Crystal record: NaIn3Sb2Te2 (P-4m2)

NaIn3Sb2Te2 was built from AgIn3Sb2Te2 (P-4m2; itself a constructed crystal) by replacing Ag by Na.

Structure relaxed by PBEsol in the program VASP. Also run on that structure: the hybrid HSE06 (VASP). Relaxed separately: the machine-learned potential PET-MAD-S 1.6 and r2SCAN (VASP).

Computing times, on virtual CPUs of a shared Intel Xeon server
Method | k-points | One run
PBEsol (VASP) | 6×6×2 | 2.1 min on 1 CPU
r2SCAN (VASP) | 6×6×2 | 3 min on 2 CPUs
SCAN+rVV10 (VASP) | 6×6×2 | 3.6 min on 4 CPUs
B3LYP (VASP) | 3×3×1 | 3 min on 1 CPU
HSE06 (VASP) | 3×3×1 | 3 min on 1 CPU
PET-MAD-S 1.6 | n/a | under 1 s on 1 CPU
One run is the wall time to compute the 8-atom cell from scratch, at fixed geometry with those k-points, plus any analysis of its bands, orbitals and charges, which differs between methods.

Spin-orbit coupling is left out of the properties listed below, though the crystal holds Sb and Te.

The crystal is tetragonal, P-4m2 (No. 115), with a = 4.580 Å, c = 13.873 Å. Its sites are Na 1a (0, 0, 0); In 1d (0, 0, 1/2), 2f (1/2, 1/2, 0.2647); Sb 2g (0, 1/2, 0.3822); Te 2g (1/2, 0, 0.1458). Na has 4 Te at 3.06 Å.

Property | Method and value
Band gap (eV) | PBEsol gives 0.08, HSE06 gives 0.87, r2SCAN gives 0.47
Formation energy (eV/atom) | PBEsol gives −0.282, PET-MAD-S 1.6 gives −0.491, r2SCAN gives −0.485
Volume per atom (Å³) | PBEsol gives 36.38, PET-MAD-S 1.6 gives 36.69, r2SCAN gives 36.94
Bulk modulus (GPa) | PBEsol gives 30, PET-MAD-S 1.6 gives 31
Harmonic-mean electron mass (m_e) | r2SCAN gives 0.068
Harmonic-mean hole mass (m_e) | r2SCAN gives 0.19
Shear modulus (GPa) | PBEsol gives 9, PET-MAD-S 1.6 gives 6
Debye temperature from elasticity (K) | PBEsol gives 134, PET-MAD-S 1.6 gives 113
Highest TO phonon at Γ (cm⁻¹) | PBEsol gives 185, PET-MAD-S 1.6 gives 193

The PBEsol gap is so narrow that the bands may be crossed or inverted. The hybrid B3LYP in the program VASP disagrees on the band gap, giving 1.14 eV.

At 0 K, PBEsol finds no imaginary vibration at the zone centre.